Relaxed crystal structures

Ir4ZnAl3 (Pmmm), relaxed in r2SCAN:
{"group": "Pmmm", "cell": {"a": 2.989, "b": 4.239, "c": 8.468}, "sites": [["Ir", "1a", 0, 0, 0], ["Ir", "1c", 0, 0, 0.5], ["Ir", "2r", 0, 0.5, 0.2554], ["Zn", "1f", 0.5, 0.5, 0], ["Al", "1h", 0.5, 0.5, 0.5], ["Al", "2s", 0.5, 0, 0.2473]]}

Ir16Al16H (I4/mmm), no spin, relaxed in r2SCAN:
{"group": "I4/mmm", "cell": {"a": 8.354, "c": 12.441}, "sites": [["Ir", "4e", 0, 0, 0.1384], ["Ir", "4e", 0, 0, 0.3792], ["Ir", "8g", 0, 0.5, 0.125], ["Ir", "16m", 0.2484, 0.2484, 0.1251], ["Al", "8i", 0.2513, 0, 0], ["Al", "8j", 0.25, 0.5, 0], ["Al", "16n", 0, 0.2511, 0.2527], ["H", "2a", 0, 0, 0]]}

Ir8ZnAl7 (Pm-3m), relaxed in r2SCAN:
{"group": "Pm-3m", "cell": {"a": 5.984}, "sites": [["Zn", "1a", 0, 0, 0], ["Al", "1b", 0.5, 0.5, 0.5], ["Al", "3c", 0, 0.5, 0.5], ["Al", "3d", 0.5, 0, 0], ["Ir", "8g", 0.2514, 0.2514, 0.2514]]}

Ir16ZnAl15 (Fm-3m), relaxed in r2SCAN:
{"group": "Fm-3m", "cell": {"a": 11.97}, "sites": [["Zn", "4a", 0, 0, 0], ["Al", "4b", 0.5, 0.5, 0.5], ["Al", "8c", 0.25, 0.25, 0.25], ["Al", "24d", 0, 0.25, 0.25], ["Al", "24e", 0.2487, 0, 0], ["Ir", "32f", 0.1262, 0.1262, 0.1262], ["Ir", "32f", 0.3754, 0.3754, 0.3754]]}

Ir2Zn11 (I-43m), relaxed in r2SCAN:
{"group": "I-43m", "cell": {"a": 9.019}, "sites": [["Zn", "8c", 0.1055, 0.1055, 0.1055], ["Ir", "8c", 0.8266, 0.8266, 0.8266], ["Zn", "12e", 0.3567, 0, 0], ["Zn", "24g", 0.3084, 0.3084, 0.0422]]}

Ir2Zn11 (I-43m), relaxed in revTPSS:
{"group": "I-43m", "cell": {"a": 8.949}, "sites": [["Zn", "8c", 0.1069, 0.1069, 0.1069], ["Ir", "8c", 0.8262, 0.8262, 0.8262], ["Zn", "12e", 0.3558, 0, 0], ["Zn", "24g", 0.3103, 0.3103, 0.0399]]}

Ir32ZnAl31 (Im-3m), relaxed in r2SCAN:
{"group": "Im-3m", "cell": {"a": 11.971}, "sites": [["Zn", "2a", 0, 0, 0], ["Al", "6b", 0, 0.5, 0.5], ["Al", "8c", 0.25, 0.25, 0.25], ["Al", "12d", 0.25, 0, 0.5], ["Al", "12e", 0.2485, 0, 0], ["Al", "24h", 0, 0.25, 0.25], ["Ir", "16f", 0.1263, 0.1263, 0.1263], ["Ir", "48k", 0.1249, 0.1249, 0.3753]]}

Ir32ZnAl31 (R3m), relaxed in r2SCAN:
{"group": "R3m", "cell": {"a": 16.963, "c": 10.382}, "sites": [["Ir", "3a", 0, 0, 0], ["Zn", "3a", 0, 0, 0.2338], ["Al", "3a", 0, 0, 0.4631], ["Ir", "3a", 0, 0, 0.7002], ["Al", "9b", 0.0795, 0.9205, 0.1099], ["Al", "9b", 0.1653, 0.8347, 0.2776], ["Al", "9b", 0.9168, 0.0832, 0.7783], ["Al", "9b", 0.9144, 0.0856, 0.2765], ["Al", "9b", 0.0829, 0.9171, 0.6121], ["Al", "9b", 0.1648, 0.8352, 0.7776], ["Al", "18c", 0.2495, 0.2493, 0.4424], ["Al", "18c", 0.2513, 0.2509, -0.0577], ["Ir", "9b", 0.0815, 0.9185, 0.3597], ["Ir", "9b", 0.1644, 0.8356, 0.5251], ["Ir", "9b", 0.911, 0.089, 0.0213], ["Ir", "9b", 0.9159, 0.0841, 0.5288], ["Ir", "9b", 0.083, 0.917, 0.8606], ["Ir", "9b", 0.1657, 0.8343, 0.0283], ["Ir", "18c", 0.2508, 0.2493, 0.6929], ["Ir", "18c", 0.2504, 0.2504, 0.193]]}
